Relaxed structures from a DFT study of Cl on O's site in amorphous InGaZnO4 of low density (4.75 g/cm³)

They can include metastable forms and reference structures, such as a clean host or a free molecule. Learned potentials proposed many of the starting structures, and made any amorphous part.

A periodic cell (ClGa24In24O95Zn24, charge +1), relaxed in r2SCAN:
168
Lattice="13.7357 0 0 0 13.7357 0 0 0 13.7357" pbc="T T T"
O 4.661 4.957 0.045
O 12.245 10.068 0.007
O 13.101 3.23 0.054
O 7.921 1.26 0.229
Ga 9.738 1.83 0.16
Ga 9.323 5.078 0.208
O 9.202 9.606 0.171
Ga 13.117 11.679 0.177
O 6.608 7.46 0.295
O 9.148 12.483 0.306
Ga 6.269 5.684 0.512
Zn 2.716 9.378 0.473
O 10.213 3.527 0.776
Zn 5.178 8.477 0.838
O 6.432 11.906 0.804
O 11.978 12.918 0.893
In 1.379 3.297 1.038
Zn 8.305 8.092 1.004
O 1.03 11.572 0.952
In 4.27 1.868 1.132
O 1.925 5.423 1.161
O 9.146 6.404 1.449
O 1.011 8.859 1.365
O 0.631 0.954 1.543
Ga 12.026 3.841 1.475
In 8.337 10.991 1.539
Zn 2.042 13.249 1.474
O 4.023 13.506 1.455
O 11.753 5.657 1.712
In 0.145 6.333 1.672
O 4.164 9.633 1.886
O 9.898 1.043 1.993
Zn 7.882 0.89 2.213
Ga 10.749 13.202 2.268
O 2.808 2.72 2.411
O 0.07 4.155 2.433
O 6.362 5.412 2.353
O 7.723 9.281 2.517
Zn 5.493 12.346 2.567
O 8.167 2.764 2.803
Ga 10.354 6.121 2.821
In 0.915 10.486 2.825
O 5.356 2.652 2.886
O 9.787 11.764 2.894
O 11.667 2.83 3.017
Ga 6.759 3.806 3.135
O 6.674 13.69 3.246
Zn 0.081 0.174 3.334
Zn 3.738 3.989 3.335
Ga 9.879 2.775 3.444
O 1.498 12.567 3.415
O 13.656 7.044 3.527
O 12.714 10.183 3.501
Ga 4.054 9.659 3.71
O 11.987 13.189 3.686
O 10.497 7.642 3.814
O 9.765 4.723 3.946
Zn 12.329 8.373 3.852
In 5.894 6.622 4.013
Zn 8.701 8.691 4.015
O 4.629 11.409 4.002
Zn 5.553 1.089 4.242
In 13.328 3.289 4.206
O 2.272 9.945 4.332
O 4.207 5.394 4.364
In 11.135 11.17 4.369
O 7.804 7.034 4.623
O 4.609 8.138 4.569
O 3.784 0.558 4.937
O 9.989 1.673 4.933
O 6.883 4.505 4.908
In 2.987 12.356 4.902
O 13.577 1.377 4.979
Zn 11.606 0.587 5.191
Ga 8.569 5.414 5.213
Ga 0.045 6.564 5.298
O 9.771 9.74 5.35
Zn 3.393 6.732 5.454
O 13.618 4.731 5.589
O 1.621 7.345 5.809
O 12.533 7.81 5.847
O 5.714 1.929 6.053
In 10.548 7.921 6.185
Zn 1.824 9.657 6.247
O 11.194 11.943 6.245
Ga 6.637 3.444 6.448
Ga 3.837 1.503 6.498
O 9.531 6.198 6.582
O 2.477 11.476 6.682
Zn 0.428 0.89 6.796
O 8.475 3.747 6.804
In 9.757 2.13 6.907
O 11.411 0.799 7.172
Zn 10.027 10.666 7.183
O 2.393 0.565 7.391
Zn 13.305 4.094 7.412
O 3.612 6.323 7.394
O 3.381 2.938 7.503
O 11.311 3.576 7.562
O 13.613 12.944 7.665
Ga 11.798 12.8 7.802
In 1.74 7.049 7.922
O 6.014 4.166 7.989
O 10.114 8.933 8.003
O 1.372 9.085 7.984
O 0.025 5.804 8.139
O 0.084 2.346 8.162
In 9.929 4.98 8.158
In 1.779 12.428 8.395
In 3.989 4.686 8.504
O 10.41 11.861 8.705
O 9.565 1.915 9.014
In 11.822 1.976 9.035
In 2.084 2.128 9.015
O 10.998 6.239 9.416
O 2.204 4.218 9.583
Ga 12.841 6.237 9.644
Ga 6.493 3.704 9.691
In 10.872 8.362 9.753
O 12.92 8.089 9.913
O 11.826 13.711 9.892
O 1.59 0.262 10.033
O 1.949 7.202 10.031
O 1.593 11.166 10.028
Cl 8.248 5.113 10.072
In 1.014 9.134 10.06
O 6.802 1.996 10.279
O 5.037 4.47 10.433
Ga 10.329 12.601 10.35
Ga 8.614 1.514 10.508
O 11.789 3.286 10.582
Ga 1.639 5.555 10.737
Zn 13.545 13.733 10.724
O 3.561 1.916 10.791
O 13.559 5.356 11.115
O 8.849 13.499 11.075
Zn 5.278 1.102 11.279
Zn 10.276 3.924 11.435
Zn 13.24 3.53 11.803
O 10.738 8.391 11.78
O 10.729 11.458 11.754
Ga 2.217 1.145 11.893
O 0.389 1.696 11.854
O 8.973 2.603 11.988
O 5.784 13.154 11.983
In 4.024 3.684 12.091
O 0.87 9.61 12.146
In 1.774 11.567 12.06
O 2.516 5.12 12.239
O 13.593 12.719 12.439
O 10.319 5.492 12.477
Zn 11.621 6.803 12.611
O 2.701 13.336 12.74
Ga 10.589 9.902 12.799
O 11.11 1.062 12.939
O 5.381 2.248 13.031
Zn 7.204 2.836 13.01
O 3.442 10.686 12.977
Zn 10.697 12.924 13.027
In 7.564 13.133 12.965
O 2.689 2.396 13.364
O 7.585 4.628 13.527
Ga 13.71 8.879 13.549
In 4.546 12.305 13.458
In 13.092 0.988 13.623
O 13.181 7.153 13.56
O 3.613 7.763 13.633
Ga 3.139 6.066 13.705

A periodic cell (ClGa24In24O95Zn24, charge +1), relaxed in HSE06:
168
Lattice="13.7357 0 0 0 13.7357 0 0 0 13.7357" pbc="T T T"
O 4.649 4.978 0.045
O 13.115 3.219 0.065
O 9.207 9.62 0.131
O 7.934 1.254 0.243
Ga 9.75 1.816 0.195
Ga 9.319 5.07 0.197
Ga 13.143 11.676 0.18
O 6.597 7.447 0.295
O 9.149 12.487 0.299
Ga 6.264 5.676 0.521
Zn 2.701 9.39 0.49
O 10.22 3.526 0.765
Zn 5.147 8.476 0.769
O 6.435 11.914 0.795
O 11.99 12.903 0.889
In 1.389 3.319 1.03
Zn 8.298 8.106 0.965
O 1.026 11.571 1.01
In 4.266 1.874 1.126
O 1.887 5.442 1.11
O 9.169 6.423 1.408
O 0.989 8.877 1.365
O 4.02 13.52 1.432
Ga 12.029 3.839 1.47
In 8.361 10.993 1.509
Zn 2.046 13.235 1.53
O 0.628 0.934 1.558
O 11.765 5.651 1.701
In 0.131 6.346 1.663
O 4.15 9.586 1.895
O 9.912 1.025 2.003
Zn 7.906 0.892 2.239
Ga 10.767 13.188 2.264
O 2.826 2.749 2.385
O 0.078 4.146 2.429
O 6.357 5.407 2.369
O 7.742 9.304 2.48
Zn 5.51 12.353 2.563
O 8.182 2.775 2.81
Ga 10.365 6.149 2.783
O 5.37 2.653 2.898
In 0.899 10.481 2.856
O 9.807 11.748 2.881
O 11.652 2.865 3.028
Ga 6.77 3.805 3.157
O 6.683 13.691 3.262
Zn 0.085 0.16 3.356
Zn 3.777 3.974 3.351
Ga 9.876 2.825 3.48
O 13.63 7.028 3.519
O 12.714 10.18 3.546
O 1.51 12.562 3.46
Ga 4.034 9.656 3.709
O 11.98 13.188 3.698
O 10.475 7.651 3.799
O 9.75 4.771 3.918
Zn 12.316 8.365 3.872
In 5.859 6.645 3.987
Zn 8.691 8.73 3.999
O 4.613 11.405 3.983
In 13.332 3.286 4.188
Zn 5.579 1.09 4.274
O 2.26 9.938 4.348
O 4.237 5.381 4.391
In 11.128 11.174 4.378
O 7.75 7.085 4.592
O 4.592 8.139 4.572
O 6.95 4.485 4.935
In 3.014 12.367 4.918
O 3.808 0.556 4.966
O 13.578 1.392 4.973
O 9.99 1.721 4.96
Ga 8.552 5.505 5.14
Zn 11.606 0.633 5.17
Ga 0.024 6.535 5.288
O 9.763 9.733 5.353
Zn 3.402 6.713 5.487
O 13.565 4.71 5.579
O 1.605 7.265 5.809
O 12.493 7.76 5.844
O 5.728 1.941 6.079
In 10.525 7.924 6.191
Zn 1.841 9.708 6.276
O 11.196 11.902 6.255
Ga 3.854 1.507 6.519
Ga 6.665 3.447 6.486
O 9.492 6.196 6.554
O 2.519 11.508 6.702
Zn 0.417 0.895 6.806
In 9.76 2.093 6.948
O 8.464 3.669 6.949
O 11.43 0.788 7.159
Zn 9.999 10.666 7.197
O 2.397 0.581 7.395
Zn 13.271 4.088 7.41
O 3.609 6.334 7.43
O 3.393 2.939 7.518
O 11.286 3.562 7.603
O 13.62 12.925 7.647
Ga 11.805 12.789 7.784
In 1.725 7.041 7.912
O 6 4.191 7.997
O 10.096 8.922 8.004
O 1.361 9.069 7.973
In 9.894 4.975 8.126
O 0.03 5.787 8.143
O 0.076 2.344 8.171
In 1.782 12.454 8.399
In 3.989 4.69 8.514
O 10.406 11.879 8.697
O 9.596 1.8 9.031
In 2.081 2.137 9.008
In 11.825 1.959 9.05
O 10.995 6.232 9.366
O 2.209 4.215 9.573
Ga 12.837 6.232 9.631
Ga 6.495 3.718 9.687
In 10.866 8.335 9.735
O 12.908 8.086 9.894
O 11.846 13.702 9.893
O 1.585 0.278 10.013
O 1.921 7.202 10.017
In 1.004 9.13 10.046
O 1.612 11.156 10.005
Cl 8.251 5.121 10.07
O 6.804 2.003 10.257
Ga 10.331 12.616 10.339
O 5.04 4.464 10.439
Ga 8.603 1.497 10.51
O 11.786 3.247 10.604
Ga 1.634 5.55 10.717
Zn 13.555 13.723 10.747
O 3.557 1.926 10.796
O 13.559 5.342 11.092
O 8.848 13.488 11.087
Zn 5.28 1.11 11.264
Zn 10.27 3.904 11.438
O 10.741 11.476 11.741
Zn 13.238 3.518 11.808
O 10.729 8.405 11.751
Ga 2.225 1.148 11.892
O 0.397 1.677 11.877
O 8.958 2.59 11.98
In 1.807 11.556 12.026
O 5.802 13.17 11.989
In 4.029 3.686 12.092
O 0.874 9.616 12.132
O 2.533 5.123 12.207
O 10.315 5.482 12.471
O 13.641 12.703 12.453
Zn 11.586 6.825 12.619
O 2.741 13.323 12.67
Ga 10.598 9.918 12.767
O 11.126 1.063 12.974
O 5.378 2.26 13.041
Zn 7.214 2.824 13.022
O 3.446 10.704 12.998
Zn 10.706 12.925 13.031
In 7.57 13.14 12.97
O 2.688 2.401 13.366
In 4.552 12.324 13.441
Ga 13.711 8.886 13.537
In 13.108 0.983 13.639
O 7.58 4.618 13.551
O 13.153 7.174 13.566
O 3.575 7.776 13.591
Ga 3.125 6.076 13.673
O 12.253 10.079 13.715

A periodic cell (ClGa24In24O95Zn24, charge -1), relaxed in r2SCAN:
168
Lattice="13.7357 0 0 0 13.7357 0 0 0 13.7357" pbc="T T T"
O 4.706 4.947 0.033
O 7.966 1.308 0.142
Ga 9.771 1.892 0.064
O 13.123 3.186 0.086
O 12.262 10.066 0.072
Ga 9.334 5.063 0.205
O 9.216 9.637 0.244
Ga 13.134 11.675 0.206
O 6.648 7.478 0.317
O 9.112 12.504 0.375
Ga 6.302 5.698 0.505
Zn 2.758 9.382 0.503
O 10.229 3.53 0.811
O 6.399 11.878 0.763
Zn 5.221 8.468 0.901
O 11.976 12.899 0.92
In 1.4 3.26 1.018
Zn 8.35 8.089 1.044
O 1.043 11.577 0.992
In 4.305 1.896 1.056
O 1.921 5.382 1.073
O 1.053 8.879 1.372
O 4.012 13.516 1.394
Ga 12.044 3.821 1.488
O 9.161 6.379 1.465
Zn 2.063 13.227 1.542
O 0.652 0.925 1.56
In 8.306 10.991 1.588
In 0.173 6.29 1.697
O 11.778 5.63 1.76
O 4.192 9.625 1.932
O 9.902 1.045 1.982
Zn 7.883 0.901 2.127
O 6.373 5.433 2.345
Ga 10.733 13.195 2.289
O 2.839 2.701 2.377
O 0.119 4.136 2.451
Zn 5.447 12.325 2.518
O 7.751 9.257 2.583
O 5.368 2.662 2.826
O 8.165 2.739 2.809
Ga 10.341 6.057 2.853
In 0.911 10.456 2.858
O 9.771 11.761 2.937
O 11.695 2.797 3.011
Ga 6.776 3.813 3.096
O 6.638 13.697 3.136
Zn 0.078 0.144 3.345
Zn 3.757 3.984 3.299
Ga 9.893 2.706 3.421
O 13.729 7.076 3.523
O 12.717 10.143 3.545
O 1.496 12.531 3.453
O 11.996 13.142 3.686
O 10.505 7.572 3.838
Ga 4.072 9.633 3.759
Zn 12.306 8.327 3.89
O 9.766 4.66 3.969
O 4.625 11.405 4.006
In 5.938 6.571 4.078
Zn 8.733 8.622 4.079
Zn 5.509 1.072 4.16
In 13.343 3.255 4.208
O 4.167 5.412 4.322
O 2.281 9.919 4.376
In 11.114 11.117 4.403
O 4.653 8.12 4.621
O 7.857 6.957 4.704
O 3.743 0.534 4.884
O 10.025 1.63 4.925
O 6.8 4.522 4.855
In 2.979 12.323 4.942
O 13.595 1.35 4.96
Zn 11.604 0.516 5.195
Ga 8.6 5.289 5.316
Ga 0.059 6.526 5.282
O 9.831 9.649 5.401
Zn 3.429 6.703 5.519
O 13.538 4.709 5.594
O 1.632 7.276 5.839
O 12.522 7.725 5.832
O 5.655 1.887 5.973
In 10.55 7.776 6.289
Zn 1.788 9.627 6.287
O 11.18 11.947 6.259
Ga 3.796 1.497 6.446
Ga 6.572 3.398 6.36
O 8.413 3.638 6.569
O 9.527 6.052 6.742
O 2.499 11.435 6.729
Zn 0.358 0.913 6.814
In 9.809 2.17 6.895
O 11.489 0.825 7.146
O 2.359 0.574 7.338
Zn 10.165 10.572 7.261
Zn 13.037 4.144 7.411
O 3.413 2.944 7.472
O 3.597 6.287 7.452
O 13.6 12.919 7.618
O 11.132 3.639 7.739
Ga 11.78 12.822 7.823
O 6.086 4.176 7.914
In 1.694 6.978 7.952
O 10.42 8.879 8.041
O 1.231 9.017 7.972
O 0.048 2.395 8.145
O 13.696 5.756 8.204
In 1.74 12.443 8.392
In 4.136 4.653 8.539
In 9.383 4.906 8.506
O 10.379 11.898 8.714
O 9.591 1.661 8.954
In 2.069 2.179 8.953
In 11.798 1.979 9.054
Ga 6.931 3.946 9.599
O 2.313 4.236 9.585
O 10.899 5.896 9.701
Ga 12.748 6.146 9.711
Cl 8.092 7.473 9.868
In 10.489 8.037 9.901
O 11.874 13.675 9.883
O 1.597 0.3 9.974
O 1.823 7.224 10.046
O 12.686 7.973 9.983
In 0.746 9.097 10.024
O 1.432 11.144 9.993
O 6.906 2.119 10.311
O 5.322 4.5 10.385
Ga 10.349 12.61 10.373
Ga 8.678 1.558 10.512
Zn 13.577 0.004 10.739
O 3.612 1.949 10.736
O 11.78 3.102 10.723
Ga 1.642 5.545 10.718
O 13.596 5.255 11.134
O 8.904 13.54 11.146
Zn 5.38 1.175 11.177
Zn 10.334 4.173 11.22
Zn 13.263 3.465 11.832
O 10.717 11.471 11.803
Ga 2.288 1.171 11.851
O 0.443 1.658 11.884
O 9.089 2.727 11.935
O 10.763 8.388 11.919
O 5.809 13.201 11.941
In 4.16 3.734 11.976
In 1.758 11.524 12.014
O 2.671 5.181 12.142
O 0.807 9.594 12.123
O 10.345 5.522 12.521
O 13.611 12.705 12.461
O 2.746 13.305 12.594
Zn 11.63 6.845 12.709
Zn 7.255 2.872 12.838
Ga 10.599 9.915 12.851
In 7.577 13.148 12.95
O 11.143 1.032 12.951
O 5.429 2.271 12.977
O 3.423 10.682 12.976
Zn 10.665 12.918 13.079
O 2.736 2.419 13.315
In 4.539 12.331 13.375
O 7.602 4.625 13.524
In 13.115 0.947 13.635
O 13.229 7.139 13.607
Ga 13.724 8.876 13.578
Ga 3.184 6.048 13.683
O 3.651 7.751 13.708

A periodic cell (ClGa24In24O95Zn24, charge -1), relaxed in HSE06:
168
Lattice="13.7357 0 0 0 13.7357 0 0 0 13.7357" pbc="T T T"
O 4.692 4.96 0.028
O 12.272 10.08 0.045
O 13.122 3.178 0.094
O 7.958 1.28 0.182
Ga 9.768 1.831 0.158
Ga 9.331 5.053 0.213
O 9.228 9.626 0.21
Ga 13.161 11.673 0.2
O 6.638 7.46 0.317
O 9.115 12.482 0.339
Ga 6.293 5.687 0.512
Zn 2.745 9.391 0.507
O 10.227 3.512 0.789
Zn 5.186 8.452 0.842
O 6.409 11.879 0.757
O 11.987 12.887 0.9
In 4.296 1.896 1.044
In 1.396 3.256 1.02
O 1.872 5.378 1.027
Zn 8.342 8.087 1.022
O 1.039 11.585 1.034
O 1.035 8.908 1.371
O 4.014 13.526 1.371
Ga 12.031 3.801 1.489
O 9.171 6.377 1.457
O 0.641 0.916 1.563
In 8.336 10.975 1.556
Zn 2.063 13.227 1.569
In 0.14 6.267 1.689
O 11.767 5.603 1.771
O 4.181 9.585 1.934
O 9.905 1.005 1.991
Zn 7.895 0.889 2.182
Ga 10.759 13.169 2.276
O 2.853 2.714 2.354
O 6.362 5.421 2.352
O 0.112 4.105 2.455
Zn 5.469 12.318 2.514
O 7.783 9.267 2.562
O 5.384 2.646 2.819
O 8.184 2.743 2.824
Ga 10.337 6.067 2.854
In 0.907 10.457 2.877
O 9.798 11.734 2.909
O 11.661 2.813 3.027
Ga 6.782 3.806 3.104
O 6.646 13.679 3.178
Zn 3.787 3.968 3.303
Zn 0.084 0.135 3.368
Ga 9.882 2.76 3.498
O 13.71 7.04 3.513
O 1.51 12.529 3.479
O 12.73 10.137 3.591
O 11.997 13.134 3.68
O 10.497 7.582 3.826
Ga 4.067 9.616 3.753
Zn 12.311 8.313 3.9
O 9.754 4.688 3.991
O 4.62 11.39 3.991
In 5.932 6.556 4.085
Zn 8.726 8.619 4.081
Zn 5.521 1.067 4.188
In 13.323 3.238 4.205
O 4.182 5.395 4.333
O 2.282 9.916 4.386
In 11.114 11.112 4.399
O 4.656 8.107 4.613
O 7.835 6.959 4.716
O 3.757 0.53 4.915
O 6.805 4.512 4.858
In 3.008 12.327 4.939
O 13.582 1.351 4.962
O 10.015 1.647 4.962
Zn 11.562 0.48 5.204
Ga 8.589 5.309 5.343
Ga 0.045 6.488 5.273
O 9.837 9.655 5.4
Zn 3.437 6.685 5.532
O 13.49 4.68 5.588
O 1.623 7.185 5.837
O 12.507 7.683 5.824
O 5.665 1.887 5.998
O 11.14 12.011 6.221
In 10.556 7.791 6.308
Zn 1.823 9.687 6.311
Ga 6.582 3.4 6.37
Ga 3.807 1.496 6.469
O 8.418 3.644 6.563
O 2.527 11.486 6.738
Zn 0.333 0.925 6.828
O 9.517 6.081 6.758
In 9.813 2.192 6.924
O 11.503 0.848 7.159
Zn 10.123 10.611 7.237
O 2.351 0.599 7.349
Zn 13.037 4.15 7.428
O 3.432 2.942 7.49
O 3.615 6.293 7.472
O 13.594 12.905 7.612
O 11.123 3.649 7.772
Ga 11.775 12.837 7.81
O 6.093 4.194 7.91
In 1.707 6.975 7.939
O 10.456 8.928 8.023
O 1.277 9.01 7.962
O 0.041 2.4 8.168
O 13.716 5.76 8.21
In 1.738 12.474 8.394
In 4.145 4.657 8.541
In 9.419 4.947 8.534
O 10.378 11.921 8.692
O 9.592 1.641 8.951
In 2.067 2.192 8.95
In 11.789 1.982 9.069
Ga 6.934 3.944 9.585
O 2.32 4.238 9.569
O 10.918 5.989 9.642
Ga 12.762 6.192 9.698
Cl 8.097 7.628 9.875
In 10.509 8.089 9.873
O 11.871 13.684 9.889
O 1.585 0.318 9.962
O 1.831 7.223 10.031
O 12.72 8.019 9.96
In 0.783 9.101 10.014
O 1.471 11.143 9.976
O 6.883 2.096 10.224
O 5.329 4.491 10.381
Ga 10.342 12.614 10.356
Ga 8.636 1.527 10.48
O 3.602 1.96 10.744
O 11.772 3.114 10.723
Ga 1.645 5.543 10.697
Zn 13.576 0.005 10.75
O 13.599 5.269 11.114
O 8.884 13.519 11.123
Zn 5.378 1.18 11.152
Zn 10.283 4.064 11.307
Zn 13.253 3.479 11.834
O 10.725 11.475 11.778
Ga 2.285 1.175 11.854
O 0.439 1.657 11.897
O 9.023 2.668 11.921
O 10.792 8.401 11.888
O 5.82 13.215 11.948
In 4.167 3.737 11.969
In 1.787 11.519 11.988
O 2.681 5.173 12.115
O 0.826 9.598 12.122
O 10.329 5.498 12.512
O 13.647 12.698 12.463
O 2.77 13.299 12.543
Zn 11.605 6.84 12.686
Ga 10.611 9.919 12.825
Zn 7.259 2.849 12.892
In 7.579 13.143 12.948
O 11.138 1.035 12.983
O 5.422 2.281 12.975
O 3.431 10.701 12.987
Zn 10.678 12.911 13.066
O 2.727 2.415 13.321
In 4.546 12.345 13.364
In 13.12 0.946 13.637
O 7.598 4.611 13.553
O 13.187 7.154 13.63
Ga 13.722 8.877 13.569
Ga 3.16 6.042 13.661
O 3.607 7.747 13.678
